Relaxed structures from a DFT study of Zn on Al's site near the interface of amorphous Al2O3 on amorphous InGaZn4O7

They can include metastable forms and reference structures, such as a clean host or a free molecule. Learned potentials proposed many of the starting structures, and made any amorphous part.

A periodic cell (Al51Ga11In11O155Zn45, net moment 1 μB), relaxed in r2SCAN:
273
Lattice="11 0 0 0 11 0 0 0 25.5228" pbc="T T T"
O 2.167 0.32 0.007
Zn 3.564 4.4 0.041
Al 3.609 1.354 0.056
Zn 0.546 1.338 0.188
O 5.514 3.897 0.175
O 8.553 7.754 0.173
Al 10.668 4.591 0.353
Zn 2.253 6.951 0.351
Zn 10.512 7.907 0.433
Zn 5.082 8.636 0.378
Ga 6.643 0.503 0.509
O 6.999 9.732 0.583
In 7.55 5.821 0.657
O 3.199 8.833 0.789
Zn 8.621 2.304 1.429
O 2.991 5.604 1.446
O 6.008 7.202 1.44
O 3.957 1.865 1.718
O 10.428 1.557 1.839
O 6.876 1.363 2.123
O 7.762 3.987 2.067
O 10.847 4.48 2.148
O 0.868 7.602 2.101
In 7.752 8.459 2.118
In 5.704 3.193 2.273
Zn 4.461 6.514 2.388
Zn 1.355 5.707 2.586
O 8.696 6.61 2.578
Zn 2.364 8.884 2.624
Zn 10.735 10.894 2.795
O 9.55 9.367 2.96
Ga 3.057 0.946 3.066
O 1.684 10.667 3.061
Zn 0.337 2.777 3.165
O 4.87 4.871 3.334
Zn 10.483 7.675 3.532
In 8.952 4.821 3.637
O 3.806 7.907 3.631
O 6.965 9.592 3.661
O 2.163 2.425 3.816
O 4.412 10.979 3.844
Zn 6.324 0.619 3.853
O 5.511 2.501 4.385
Zn 5.282 8.944 4.44
O 1.961 5.468 4.455
Ga 8.668 10.015 4.606
O 10.207 3.361 4.713
In 3.426 3.841 4.676
O 10.303 0.164 4.796
Zn 5.745 5.749 4.838
O 0.936 8.365 4.862
O 9.96 6.3 5.048
Zn 2.621 7.307 5.089
Zn 1.044 10.316 5.208
O 7.571 5.013 5.276
O 7.698 0.444 5.367
O 6.356 7.378 5.589
Zn 4.323 0.517 5.719
In 0.388 4.819 5.754
O 8.925 8.638 5.805
Zn 9.46 1.574 5.917
Ga 8.136 6.857 5.923
O 4.669 4.641 6.1
O 2.47 0.228 6.19
In 6.477 3.232 6.165
O 5.122 9.762 6.203
O 1.858 3.573 6.647
In 10.756 7.945 6.608
O 3.313 7.747 6.844
Zn 6.69 10.795 6.924
O 5.434 1.453 7.05
Zn 1.549 1.643 7.017
O 8.228 2.477 7.142
Zn 5.387 8.179 7.272
O 0.606 6.167 7.423
Zn 2.803 9.597 7.445
O 0.777 9.512 7.45
O 10.731 1.482 7.583
O 8.76 6.88 7.741
Zn 4.711 5.102 7.975
O 6.291 4.038 8.209
Zn 2.38 6.778 8.21
O 6.762 9.555 8.424
Ga 2.006 3.826 8.514
O 5.633 6.743 8.525
Zn 4.266 1.182 8.585
Zn 9.755 2.872 8.555
Zn 0.066 10.845 8.647
Zn 7.035 2.34 8.781
O 2.585 2.104 8.877
Zn 7.331 5.612 8.87
Zn 10.274 5.722 8.943
O 3.88 10.293 8.925
O 3.147 5.121 9.102
In 8.394 8.483 9.197
O 0.415 4.006 9.386
O 8.819 4.469 9.351
O 9.533 10.145 9.679
O 2.337 7.768 9.8
O 5.739 1.374 9.923
O 8.593 2.033 10.057
Zn 5.712 10.209 10.076
O 10.423 7.155 10.24
O 1.173 10.969 10.264
O 7.546 7.041 10.431
Zn 5.542 7.25 10.395
In 2.852 9.601 10.699
Ga 8.577 0.366 10.813
In 2.163 1.698 10.983
Ga 1.087 7.259 11.029
Ga 8.448 3.662 11.122
Zn 3.494 5.097 11.222
O 4.785 8.821 11.223
O 6.622 3.908 11.319
O 7.218 10.294 11.317
Ga 5.44 2.469 11.371
Zn 0.428 4.411 11.373
O 3.736 3.175 11.464
Zn 10.807 9.986 11.459
O 3.521 0.308 11.784
Zn 8.997 6.91 11.767
O 9.622 4.919 11.861
O 1.754 5.756 11.944
O 4.975 6.129 11.934
O 1.213 8.8 12.029
O 0.723 2.662 12.12
O 9.765 0.41 12.196
O 9.431 8.641 12.635
O 8.441 2.592 12.838
Zn 6.514 5.301 12.766
Zn 4.768 7.833 12.978
Zn 7.777 9.573 13.039
O 5.65 1.613 13.099
Ga 10.196 1.988 13.131
Al 4.133 0.531 13.397
O 8.037 6.238 13.608
Zn 0.032 8.483 13.721
O 3.047 7.539 13.845
Zn 9.746 5.307 13.855
Zn 4.326 3.265 14.03
Ga 7.118 2.41 14.092
Al 2.047 6.082 14.059
O 0.287 6.578 14.089
O 6.343 8.311 14.103
O 3.2 1.677 14.242
Zn 1.569 2.697 14.151
O 2.743 4.42 14.187
O 0.283 1.178 14.328
O 6.2 4.063 14.31
O 4.232 9.987 14.308
O 10.491 3.62 14.354
O 7.205 10.632 14.594
O 1.244 9.592 14.8
Al 2.867 8.914 14.926
Al 7.585 7.318 14.972
Al 5.776 9.76 15.248
Al 0.395 10.973 15.524
O 7.786 1.897 15.742
O 8.958 7.978 15.836
Al 8.126 0.194 15.96
Al 5.916 4.747 16.043
O 4.416 5.693 15.995
O 2.002 6.042 15.971
O 9.729 10.501 15.969
O 4.574 3.235 16.12
Al 10.677 3.744 16.087
Al 2.99 4.435 16.125
O 1.457 3.299 16.233
Zn 0.211 6.727 16.191
O 6.912 6.33 16.254
O 9.911 5.331 16.432
O 5.303 0.17 16.537
O 3.208 8.457 16.583
O 6.3 8.895 16.703
O 0.973 0.552 17.004
O 7.333 4.101 17.007
Al 9.73 9.029 16.978
Al 4.814 1.787 17.093
O 9.85 2.775 17.244
O 0.339 8.393 17.155
Al 3.472 6.52 17.34
Al 1.602 2.042 17.509
Al 7.929 2.494 17.542
Al 8.433 5.405 17.459
O 7.706 0.057 17.709
Al 6.4 7.483 17.815
Al 1.942 8.71 17.828
O 3.268 1.576 17.94
O 3.085 4.723 17.917
Al 6.049 10.26 17.967
O 6.125 2.309 18.216
O 4.989 6.59 18.418
O 7.743 6.613 18.59
O 2.405 7.222 18.607
O 9.417 9.464 18.69
O 1.075 2.96 18.917
O 2.217 10.08 18.862
O 9.155 4.594 19.032
O 8.741 1.924 19.135
Al 10.168 3.089 19.09
O 5.987 8.848 19.093
O 5.057 0.138 19.327
Al 8.908 0.16 19.254
Al 3.306 0.401 19.268
Al 2.502 4.2 19.471
Al 5.716 3.101 19.719
O 6.431 4.693 20.044
O 3.914 3.101 20.11
O 1.13 5.309 20.064
Al 8.191 5.627 20.121
Al 5.178 5.945 20.055
Al 9.994 8.52 20.051
O 0.721 8.435 20.177
O 10.662 0.275 20.271
Al 2.009 6.984 20.319
Al 1.17 10.168 20.433
O 9.351 6.995 20.457
O 3.562 5.584 20.631
Al 5.027 8.659 20.571
O 7.729 10.822 20.572
Al 6.076 0.353 20.848
O 2.427 0.459 20.814
O 10.512 3.053 20.94
O 3.298 8.351 20.98
O 5.88 2.072 21.156
O 5.835 7.167 21.185
Al 0.561 4.378 21.419
O 9.503 9.195 21.645
Al 10.726 1.453 21.672
O 5.283 9.999 21.672
Al 4.234 2.638 21.854
O 8.364 5.551 22.01
O 2.173 3.771 22.057
O 1.823 6.647 22.139
Al 9.02 7.305 22.176
Al 8.388 10.493 22.234
O 0.938 10.085 22.379
O 9.22 1.138 22.531
Al 3.274 5.347 22.502
Al 2.332 0.335 22.602
Al 2.961 8.079 22.749
O 3.943 1.162 22.801
O 4.697 4.088 22.825
O 6.826 0.326 23.031
O 1.043 1.632 22.957
O 10.781 4.821 22.97
O 7.623 7.937 23.005
Al 5.962 7.223 23.073
O 4.198 6.838 23.166
Al 8.945 4.591 23.334
O 10.421 7.499 23.281
O 7.542 3.387 23.403
Al 10.602 9.317 23.376
Al 5.06 10.578 23.397
O 3.247 9.854 23.502
Al 7.889 1.668 23.561
Al 0.805 6.365 23.657
Al 1.627 3.279 23.783
O 8.954 9.951 23.902
Al 6.029 4.223 23.998
O 2.272 5.104 24.1
O 5.748 8.87 24.1
O 6.521 5.886 24.21
O 1.925 7.872 24.23
Al 7.689 8.889 24.552
O 2.998 2.744 24.784
Al 2.111 9.571 25.02
O 5.037 0.415 25.104
O 0.379 3.171 25.12
O 9.063 4.747 25.124
O 0.285 9.544 25.098
O 8.018 1.486 25.288
O 0.336 6.154 25.435

A periodic cell (Al51Ga11In11O155Zn45, charge -1), relaxed in r2SCAN:
273
Lattice="11 0 0 0 11 0 0 0 25.5228" pbc="T T T"
Al 3.604 1.361 0.049
Zn 3.557 4.411 0.044
Zn 0.54 1.341 0.196
O 5.509 3.905 0.173
O 8.547 7.756 0.168
Al 10.662 4.595 0.353
Zn 2.232 6.97 0.369
Zn 10.501 7.913 0.448
Zn 5.071 8.637 0.374
Ga 6.636 0.504 0.513
O 6.994 9.734 0.577
In 7.544 5.818 0.664
O 3.19 8.844 0.787
Zn 8.614 2.297 1.439
O 2.979 5.611 1.443
O 5.992 7.203 1.427
O 3.947 1.87 1.71
O 10.421 1.555 1.838
O 6.866 1.362 2.125
O 7.757 3.978 2.068
O 10.84 4.481 2.144
O 0.86 7.605 2.101
In 7.741 8.455 2.114
In 5.695 3.195 2.277
Zn 4.45 6.521 2.39
Zn 1.345 5.707 2.591
O 8.665 6.595 2.558
Zn 2.357 8.898 2.633
Zn 10.739 10.891 2.806
O 9.54 9.367 2.94
O 1.679 10.679 3.026
Ga 3.049 0.951 3.065
Zn 0.333 2.777 3.164
O 4.86 4.877 3.324
In 8.946 4.819 3.639
Zn 10.48 7.693 3.55
O 3.792 7.914 3.626
O 6.949 9.589 3.644
O 2.159 2.436 3.806
O 4.402 10.986 3.836
Zn 6.305 0.628 3.862
O 5.5 2.519 4.381
O 1.955 5.463 4.449
Zn 5.274 8.943 4.448
Ga 8.644 10.021 4.589
O 10.204 3.358 4.706
In 3.426 3.838 4.684
O 10.285 0.163 4.789
Zn 5.742 5.742 4.832
O 0.914 8.365 4.866
O 9.961 6.286 5.027
Zn 2.601 7.307 5.082
O 7.569 5.013 5.277
Zn 0.988 10.303 5.289
O 7.677 0.442 5.353
O 6.351 7.377 5.563
Zn 4.307 0.501 5.722
In 0.385 4.812 5.752
O 8.929 8.624 5.753
Zn 9.454 1.577 5.914
Ga 8.126 6.86 5.911
O 4.661 4.655 6.1
O 2.454 0.229 6.188
In 6.468 3.23 6.182
O 5.115 9.759 6.204
O 1.864 3.576 6.646
In 10.733 7.926 6.627
O 3.281 7.744 6.826
Zn 6.679 10.8 6.928
O 5.42 1.457 7.034
Zn 1.561 1.647 7.04
O 8.229 2.473 7.137
Zn 5.379 8.166 7.26
O 0.599 6.151 7.423
O 0.749 9.53 7.417
Zn 2.811 9.592 7.442
O 10.737 1.486 7.582
O 8.783 6.912 7.72
Zn 4.715 5.117 7.981
O 6.279 4.037 8.207
Zn 2.379 6.777 8.205
O 6.801 9.603 8.437
Zn 9.749 2.872 8.546
Ga 2.009 3.838 8.515
O 5.63 6.758 8.532
Zn 4.274 1.185 8.584
Zn 0.067 10.853 8.653
Zn 7.041 2.354 8.791
O 2.597 2.12 8.878
Zn 7.328 5.62 8.869
O 3.877 10.302 8.912
Zn 10.276 5.717 8.956
O 3.146 5.133 9.106
In 8.398 8.503 9.201
O 8.82 4.471 9.338
O 0.421 4.003 9.393
O 9.55 10.152 9.703
O 2.32 7.797 9.774
O 5.737 1.386 9.924
O 8.601 2.041 10.062
Zn 5.733 10.222 10.081
O 10.43 7.165 10.231
O 1.188 10.984 10.256
O 7.556 7.057 10.432
Zn 5.555 7.271 10.396
In 2.865 9.617 10.689
Ga 8.589 0.379 10.835
In 2.166 1.71 10.983
Ga 1.094 7.275 11.021
Ga 8.457 3.676 11.115
Zn 3.502 5.109 11.225
O 4.783 8.834 11.227
O 6.63 3.917 11.32
Ga 5.446 2.479 11.371
Zn 0.436 4.423 11.379
O 7.219 10.334 11.35
O 3.743 3.188 11.475
Zn 10.822 9.998 11.462
O 3.524 0.324 11.787
Zn 9.006 6.93 11.766
O 9.627 4.936 11.853
O 1.761 5.772 11.935
O 4.981 6.137 11.938
O 1.229 8.809 12.027
O 0.739 2.68 12.136
O 9.798 0.433 12.199
O 9.438 8.647 12.643
O 8.445 2.603 12.838
Zn 6.519 5.312 12.765
Zn 4.766 7.844 12.973
Zn 7.787 9.579 13.045
O 5.657 1.626 13.102
Ga 10.203 2.006 13.145
Al 4.141 0.544 13.396
O 8.035 6.244 13.615
Zn 0.045 8.493 13.713
Zn 9.752 5.329 13.845
O 3.052 7.55 13.856
Zn 4.326 3.278 14.025
Ga 7.124 2.425 14.091
Al 2.053 6.096 14.079
O 0.297 6.589 14.097
O 6.339 8.313 14.113
Zn 1.58 2.703 14.154
O 2.746 4.434 14.195
O 3.211 1.683 14.251
O 6.204 4.074 14.314
O 4.236 9.999 14.309
O 0.276 1.211 14.359
O 10.475 3.644 14.36
O 7.206 10.632 14.605
O 1.244 9.609 14.798
Al 2.866 8.932 14.925
Al 7.586 7.324 14.974
Al 5.776 9.761 15.248
Al 0.4 10.989 15.534
O 7.781 1.903 15.746
O 8.947 7.991 15.85
Al 8.127 0.201 15.964
Al 5.918 4.753 16.044
O 4.424 5.698 16.006
O 2.013 6.053 15.988
O 9.731 10.514 15.98
O 4.578 3.24 16.121
Al 10.676 3.756 16.087
Al 2.997 4.443 16.131
O 1.457 3.309 16.239
Zn 0.218 6.733 16.198
O 6.924 6.336 16.266
O 5.3 0.177 16.542
O 9.918 5.344 16.456
O 3.21 8.478 16.584
O 6.284 8.899 16.711
O 0.994 0.538 17.015
O 7.332 4.108 17.014
Al 9.734 9.04 16.979
Al 4.813 1.794 17.092
O 9.848 2.785 17.245
O 0.341 8.403 17.162
Al 3.467 6.523 17.34
Al 1.599 2.038 17.503
Al 7.931 2.504 17.541
Al 8.427 5.42 17.458
O 7.703 0.056 17.713
Al 6.397 7.49 17.82
Al 1.946 8.726 17.825
O 3.27 1.589 17.948
O 3.094 4.725 17.925
Al 6.044 10.265 17.967
O 6.124 2.312 18.22
O 4.982 6.609 18.428
O 7.735 6.617 18.602
O 2.401 7.233 18.607
O 9.417 9.468 18.695
O 1.072 2.959 18.916
O 2.229 10.074 18.885
O 9.148 4.596 19.039
O 8.743 1.926 19.134
Al 10.167 3.095 19.085
O 5.997 8.859 19.103
O 5.052 0.143 19.33
Al 8.904 0.162 19.251
Al 3.301 0.41 19.271
Al 2.495 4.197 19.464
Al 5.709 3.104 19.72
O 6.423 4.696 20.049
O 3.908 3.103 20.118
O 1.128 5.311 20.064
Al 8.187 5.631 20.122
Al 5.173 5.951 20.055
Al 9.995 8.523 20.053
O 0.719 8.437 20.191
O 10.662 0.276 20.277
Al 2.009 6.988 20.317
Al 1.173 10.17 20.438
O 9.352 6.998 20.46
O 3.559 5.589 20.637
Al 5.026 8.663 20.57
O 7.729 10.831 20.576
Al 6.073 0.356 20.844
O 2.424 0.47 20.823
O 10.509 3.057 20.939
O 3.299 8.352 20.986
O 5.876 2.074 21.158
O 5.832 7.17 21.189
Al 0.557 4.382 21.418
O 9.499 9.199 21.647
Al 10.723 1.458 21.672
O 5.282 10.005 21.672
Al 4.231 2.639 21.857
O 8.358 5.556 22.012
O 2.167 3.775 22.059
O 1.819 6.65 22.14
Al 9.017 7.31 22.176
Al 8.386 10.499 22.235
O 0.935 10.091 22.388
O 9.217 1.145 22.535
Al 3.268 5.349 22.502
Al 2.326 0.341 22.61
O 3.94 1.166 22.808
O 4.692 4.09 22.826
Al 2.96 8.079 22.751
O 6.825 0.329 23.035
O 1.037 1.64 22.957
O 10.775 4.824 22.968
O 7.619 7.943 23.003
Al 5.959 7.225 23.074
O 4.195 6.837 23.17
Al 8.939 4.596 23.334
O 10.418 7.502 23.279
O 7.537 3.39 23.402
Al 10.598 9.319 23.38
Al 5.057 10.579 23.397
O 3.247 9.853 23.5
Al 7.886 1.671 23.565
Al 0.803 6.369 23.659
Al 1.622 3.285 23.784
O 8.951 9.955 23.903
Al 6.024 4.227 23.999
O 2.263 5.108 24.099
O 5.742 8.871 24.097
O 6.522 5.888 24.206
O 1.921 7.875 24.231
Al 7.685 8.893 24.552
O 2.996 2.755 24.78
Al 2.105 9.575 25.015
O 5.032 0.417 25.103
O 0.374 3.175 25.121
O 9.057 4.748 25.122
O 0.281 9.544 25.102
O 8.01 1.489 25.291
O 0.326 6.159 25.434
O 2.16 0.331 25.498

A periodic cell (Al51Ga11In11O155Zn45, charge -1), relaxed in HSE06:
273
Lattice="11 0 0 0 11 0 0 0 25.5228" pbc="T T T"
Al 3.612 1.351 0.021
Zn 3.567 4.401 0.03
Zn 0.55 1.346 0.175
O 5.516 3.892 0.162
O 8.555 7.76 0.16
Al 10.676 4.599 0.328
Zn 2.234 6.973 0.347
Zn 10.511 7.913 0.424
Zn 5.081 8.633 0.354
Ga 6.642 0.496 0.491
O 7 9.728 0.559
In 7.564 5.826 0.654
O 3.193 8.839 0.757
Zn 8.623 2.282 1.422
O 2.992 5.619 1.418
O 6.002 7.203 1.407
O 3.96 1.854 1.683
O 10.439 1.548 1.826
O 6.869 1.353 2.1
O 7.775 3.969 2.055
O 10.862 4.485 2.112
O 0.864 7.602 2.096
In 7.747 8.452 2.093
In 5.721 3.189 2.255
Zn 4.459 6.522 2.373
O 8.632 6.579 2.537
Zn 1.361 5.706 2.568
Zn 2.367 8.905 2.603
Zn 10.752 10.889 2.807
O 9.54 9.363 2.926
Ga 3.06 0.956 3.044
O 1.696 10.687 2.991
Zn 0.341 2.791 3.143
O 4.869 4.869 3.296
Zn 10.494 7.708 3.549
In 8.946 4.821 3.625
O 3.795 7.916 3.611
O 6.955 9.58 3.616
O 4.405 0.017 3.849
O 2.185 2.45 3.782
Zn 6.308 0.644 3.856
O 5.563 2.544 4.352
O 1.967 5.46 4.437
Zn 5.297 8.928 4.435
In 3.441 3.853 4.636
Ga 8.636 10.004 4.57
O 10.216 3.383 4.676
O 10.274 0.149 4.781
Zn 5.764 5.698 4.821
O 0.91 8.364 4.877
O 9.972 6.281 5.001
Zn 2.603 7.321 5.069
O 7.678 0.414 5.349
O 7.589 5.009 5.273
Zn 0.952 10.29 5.329
O 6.342 7.352 5.547
Zn 4.263 0.441 5.741
In 0.396 4.814 5.725
O 8.929 8.599 5.719
Zn 9.432 1.538 5.933
Ga 8.116 6.851 5.893
O 4.654 4.627 6.077
O 2.416 0.208 6.223
In 6.458 3.203 6.181
O 5.128 9.732 6.191
In 10.714 7.899 6.61
O 1.826 3.576 6.659
O 3.255 7.741 6.832
Zn 6.655 10.797 6.923
O 5.385 1.446 7.015
Zn 1.545 1.656 7.055
O 8.205 2.451 7.139
Zn 5.34 8.133 7.236
O 0.572 6.138 7.407
O 0.697 9.498 7.425
Zn 2.753 9.571 7.488
O 10.718 1.462 7.59
O 8.767 6.926 7.705
Zn 4.709 5.111 7.963
O 6.275 4.036 8.182
Zn 2.348 6.765 8.208
Ga 1.988 3.836 8.521
O 5.625 6.751 8.53
O 6.8 9.632 8.457
Zn 4.262 1.182 8.587
Zn 9.736 2.853 8.559
Zn 0.045 10.831 8.669
Zn 7.031 2.373 8.811
O 2.581 2.124 8.891
Zn 7.326 5.62 8.854
O 3.855 10.302 8.918
Zn 10.267 5.706 8.969
O 3.136 5.127 9.084
In 8.371 8.507 9.174
O 8.803 4.462 9.346
O 0.404 3.997 9.399
O 9.528 10.129 9.717
O 2.305 7.815 9.76
O 5.722 1.395 9.928
O 8.589 2.037 10.077
Zn 5.734 10.232 10.102
O 10.447 7.138 10.247
O 1.189 10.974 10.258
O 7.564 7.075 10.418
Zn 5.56 7.266 10.4
In 2.863 9.616 10.695
Ga 8.589 0.373 10.847
In 2.162 1.696 10.989
Ga 1.109 7.267 11.022
Ga 8.452 3.668 11.129
Zn 3.505 5.095 11.245
O 4.775 8.829 11.224
O 6.629 3.896 11.346
Ga 5.436 2.467 11.389
Zn 0.43 4.413 11.393
O 7.208 10.365 11.385
O 3.737 3.173 11.468
Zn 10.816 9.977 11.459
O 3.512 0.317 11.802
Zn 9.011 6.934 11.757
O 9.618 4.924 11.864
O 1.764 5.762 11.918
O 4.989 6.135 11.943
O 1.237 8.8 12.026
O 0.745 2.665 12.141
O 9.814 0.434 12.188
O 9.449 8.643 12.656
Zn 6.518 5.301 12.788
O 8.453 2.592 12.86
Zn 4.763 7.846 12.977
O 5.648 1.626 13.12
Ga 10.211 1.994 13.148
Zn 7.796 9.577 13.057
Al 4.134 0.541 13.408
O 8.037 6.246 13.629
Zn 0.068 8.48 13.716
Zn 9.759 5.329 13.856
O 3.056 7.55 13.881
Ga 7.128 2.414 14.105
Zn 4.326 3.263 14.068
Al 2.069 6.097 14.13
O 0.317 6.581 14.12
O 6.342 8.313 14.122
Zn 1.574 2.702 14.172
O 2.752 4.436 14.218
O 3.203 1.679 14.256
O 6.205 4.06 14.334
O 4.238 10.001 14.325
O 0.264 1.208 14.379
O 10.492 3.645 14.369
O 7.213 10.625 14.623
O 1.25 9.613 14.812
Al 2.869 8.935 14.945
Al 7.584 7.322 14.989
Al 5.782 9.757 15.257
Al 0.401 10.989 15.551
O 7.782 1.892 15.763
O 8.938 7.989 15.872
Al 8.127 0.192 15.984
O 4.426 5.683 16.023
O 2.023 6.047 16.019
O 9.733 10.511 15.995
O 4.582 3.229 16.146
Al 10.681 3.752 16.095
Al 5.92 4.744 16.059
Al 3.004 4.434 16.155
Zn 0.224 6.721 16.225
O 1.461 3.309 16.255
O 6.919 6.327 16.273
O 9.919 5.337 16.464
O 5.311 0.173 16.555
O 3.205 8.474 16.598
O 6.279 8.891 16.717
O 0.998 0.546 17.023
O 7.335 4.102 17.019
Al 9.735 9.037 16.988
Al 4.824 1.784 17.117
O 0.339 8.398 17.171
O 9.851 2.79 17.253
Al 3.468 6.513 17.353
Al 1.606 2.039 17.517
Al 7.941 2.505 17.548
Al 8.431 5.408 17.466
O 7.707 0.038 17.726
Al 6.399 7.481 17.823
Al 1.943 8.716 17.836
O 3.103 4.718 17.942
O 3.276 1.579 17.961
Al 6.051 10.254 17.973
O 6.136 2.31 18.234
O 4.983 6.61 18.437
O 7.734 6.604 18.603
O 2.4 7.223 18.611
O 9.428 9.466 18.702
O 1.077 2.959 18.926
O 2.229 10.067 18.889
O 9.147 4.588 19.045
O 8.756 1.914 19.128
Al 10.172 3.09 19.088
O 6.006 8.851 19.105
O 5.058 0.135 19.331
Al 8.911 0.154 19.254
Al 3.307 0.395 19.274
Al 2.506 4.194 19.48
Al 5.713 3.102 19.729
O 3.918 3.1 20.125
O 6.424 4.693 20.053
O 1.137 5.305 20.067
Al 8.19 5.63 20.122
Al 5.178 5.947 20.058
Al 10.005 8.523 20.057
O 0.728 8.434 20.194
O 10.667 0.27 20.277
Al 2.02 6.979 20.319
Al 1.176 10.168 20.44
O 9.347 7.004 20.454
O 3.567 5.58 20.637
Al 5.038 8.654 20.569
O 7.737 10.828 20.575
Al 6.082 0.35 20.844
O 2.429 0.461 20.82
O 10.514 3.049 20.939
O 3.314 8.338 20.978
O 5.879 2.067 21.159
O 5.84 7.164 21.189
Al 0.565 4.371 21.414
O 9.507 9.196 21.646
Al 10.732 1.449 21.667
O 5.29 9.999 21.664
Al 4.237 2.633 21.859
O 2.176 3.771 22.049
O 8.371 5.553 22.004
O 1.833 6.642 22.131
Al 9.024 7.305 22.17
Al 8.397 10.499 22.231
O 0.937 10.098 22.384
O 9.227 1.14 22.531
Al 3.274 5.341 22.497
Al 2.33 0.339 22.606
Al 2.977 8.067 22.739
O 3.942 1.161 22.805
O 4.7 4.08 22.828
O 1.045 1.641 22.944
O 6.833 0.325 23.019
O 10.782 4.821 22.958
O 7.63 7.93 23.001
Al 5.97 7.216 23.069
O 4.207 6.825 23.165
Al 8.948 4.598 23.327
O 10.428 7.497 23.263
O 7.551 3.389 23.398
Al 10.605 9.311 23.365
Al 5.062 10.569 23.383
Al 7.891 1.668 23.549
O 3.256 9.843 23.478
Al 0.813 6.365 23.641
Al 1.628 3.286 23.771
O 8.957 9.949 23.893
Al 6.036 4.222 23.995
O 2.27 5.103 24.086
O 5.752 8.865 24.078
O 6.533 5.881 24.205
O 1.929 7.872 24.204
Al 7.692 8.887 24.539
O 2.991 2.749 24.775
Al 2.111 9.57 24.984
O 5.04 0.406 25.084
O 0.377 3.176 25.098
O 9.068 4.758 25.11
O 0.29 9.534 25.08
O 8.011 1.483 25.271
O 0.338 6.163 25.414
O 2.166 0.326 25.456
